Relaxed surfaces of SnTe (Pm-3m)

Miller indices refer to the conventional cell with roughly a = 3.9 Å. A slab's termination, or an adsorbate's site, needn't be the most stable one. Unless it was free, the lattice is the bulk crystal's, which may come from another functional.

A (111) slab (14 Sn and 14 Te atoms), relaxed in r2SCAN+rVV10 with the first 14 atoms held:
28
Lattice="5.452 0 0 0 9.4432 0 0 0 29.8605" pbc="T T F"
Sn 0 3.148 11.592
Sn 2.726 7.869 11.592
Te 2.726 1.574 12.704
Te 0 6.295 12.704
Sn 0 0 13.817
Sn 2.726 4.722 13.817
Te 0 3.148 14.93
Te 2.726 7.869 14.93
Sn 2.726 1.574 16.043
Sn 0 6.295 16.043
Te 0 0 17.156
Te 2.726 4.722 17.156
Sn 0 3.148 18.269
Sn 2.726 7.869 18.269
Te 2.726 9.284 6.767
Sn 0 0.352 7.328
Te 0 3.108 8.193
Sn 0 6.491 8.548
Sn 2.726 1.831 9.126
Te 2.726 5.534 9.706
Te 0 9.018 10.134
Te 0 6.721 19.726
Te 2.726 0.761 20.154
Sn 2.726 4.465 20.734
Sn 0 9.248 21.312
Te 0 3.188 21.668
Sn 0 5.944 22.532
Te 2.726 6.455 23.094

A (111) slab (7 Sn and 7 Te atoms), relaxed in r2SCAN+rVV10 with the first 6 atoms held:
14
Lattice="5.452 0 0 2.726 4.7216 0 0 0 28.7476" pbc="T T F"
Te 2.726 1.574 11.592
Sn 5.452 3.148 12.704
Te 0 0 13.817
Sn 2.726 1.574 14.93
Te 5.452 3.148 16.043
Sn 0 0 17.156
Te 0 0 6.986
Sn 2.726 1.574 7.84
Te 5.452 3.148 9.45
Sn 0 0 9.946
Te 2.726 1.574 18.622
Sn 5.452 3.148 19.163
Te 0 0 21.35
Sn 2.726 1.574 21.56

A (100) slab (8 Sn and 8 Te atoms), relaxed in r2SCAN+rVV10 with the first 6 atoms held:
16
Lattice="5.452 0 0 0 5.452 0 0 0 29.7007" pbc="T T F"
Te 2.726 0 12.923
Te 0 2.726 12.923
Sn 0 0 14.85
Sn 2.726 2.726 14.85
Te 2.726 0 16.778
Te 0 2.726 16.778
Sn 0 0 7.212
Te 2.726 0 8.574
Te 0 2.726 8.574
Sn 2.726 2.726 9.989
Sn 0 0 11.405
Sn 2.726 2.726 18.296
Sn 0 0 19.712
Te 2.726 0 21.127
Te 0 2.726 21.127
Sn 2.726 2.726 22.488

A (310) slab (13 Sn and 13 Te atoms), relaxed in r2SCAN+rVV10 with the first 10 atoms held:
26
Lattice="3.8552 0 0 0 12.1911 0 0 0 28.9094" pbc="T T F"
Te 1.928 3.657 12.016
Sn 0 9.753 12.016
Te 1.928 0 13.236
Sn 0 6.096 13.236
Sn 0 2.438 14.455
Te 1.928 8.534 14.455
Te 1.928 4.876 15.674
Sn 0 10.972 15.674
Te 1.928 1.219 16.893
Sn 0 7.315 16.893
Sn 0 0.123 6.964
Te 1.928 6.042 7.081
Te 1.928 2.078 8.354
Sn 0 8.111 8.478
Te 1.928 10.628 8.499
Sn 0 4.576 8.848
Te 1.928 7.572 10.835
Sn 0 1.446 11.022
Sn 0 3.431 17.887
Te 1.928 9.496 18.075
Sn 0 0.301 20.062
Te 1.928 6.44 20.41
Sn 0 8.957 20.431
Te 1.928 2.798 20.555
Te 1.928 11.025 21.828
Sn 0 4.753 21.945

A (221) slab (24 Sn and 24 Te atoms), relaxed in r2SCAN+rVV10 with the first 22 atoms held:
48
Lattice="5.452 0 0 0 16.3561 0 0 0 29.7007" pbc="T T F"
Sn 0 5.452 11.638
Sn 2.726 13.63 11.638
Te 2.726 7.269 12.28
Te 0 15.447 12.28
Sn 2.726 0.909 12.923
Sn 0 9.087 12.923
Te 0 2.726 13.565
Te 2.726 10.904 13.565
Sn 2.726 4.543 14.208
Sn 0 12.721 14.208
Te 0 6.361 14.85
Te 2.726 14.539 14.85
Sn 0 0 15.493
Sn 2.726 8.178 15.493
Te 2.726 1.817 16.135
Te 0 9.995 16.135
Sn 0 3.635 16.778
Sn 2.726 11.813 16.778
Te 2.726 5.452 17.42
Te 0 13.63 17.42
Sn 0 7.269 18.063
Sn 2.726 15.447 18.063
Te 0 0.932 7.014
Sn 2.726 2.181 7.659
Te 2.726 12.39 7.698
Sn 0 11.687 8.119
Te 0 8.867 8.222
Te 0 5.124 8.466
Sn 0 15.099 9.029
Sn 2.726 6.375 9.216
Sn 2.726 9.93 9.627
Te 2.726 0.025 9.659
Sn 0 2.44 9.929
Te 2.726 3.756 10.663
Te 0 11.661 11.014
Te 2.726 9.239 18.687
Te 0 0.788 19.038
Sn 2.726 2.104 19.772
Te 0 4.518 20.041
Sn 0 10.969 20.073
Sn 0 14.525 20.485
Sn 2.726 5.801 20.672
Te 2.726 15.776 21.234
Te 2.726 12.032 21.479
Sn 2.726 9.212 21.582
Sn 0 2.362 22.042
Te 0 8.509 22.003
Te 2.726 3.611 22.687

A (210) slab (18 Sn and 18 Te atoms), relaxed in r2SCAN+rVV10 with the first 18 atoms held:
36
Lattice="7.7104 0 0 0 8.6204 0 0 0 29.7968" pbc="T T F"
Te 1.928 4.31 11.45
Te 5.783 4.31 11.45
Sn 0 6.896 12.312
Sn 3.855 6.896 12.312
Te 1.928 0.862 13.174
Te 5.783 0.862 13.174
Sn 0 3.448 14.036
Sn 3.855 3.448 14.036
Te 1.928 6.034 14.898
Te 5.783 6.034 14.898
Sn 0 0 15.76
Sn 3.855 0 15.76
Te 1.928 2.586 16.622
Te 5.783 2.586 16.622
Sn 0 5.172 17.485
Sn 3.855 5.172 17.485
Te 1.928 7.758 18.347
Te 5.783 7.758 18.347
Te 1.997 2.936 7.603
Te 5.713 2.936 7.603
Sn 0 0.947 8.458
Sn 0 4.871 8.964
Sn 3.855 4.958 9.121
Te 2.028 7.547 9.304
Te 5.683 7.547 9.304
Sn 3.855 1.356 9.571
Sn 0 1.936 11.228
Sn 3.855 1.513 18.568
Sn 0 2.093 20.226
Te 1.828 4.521 20.492
Te 5.883 4.521 20.492
Sn 0 7.111 20.675
Sn 3.855 7.198 20.832
Sn 3.855 2.501 21.339
Te 1.858 0.512 22.194
Te 5.853 0.512 22.194
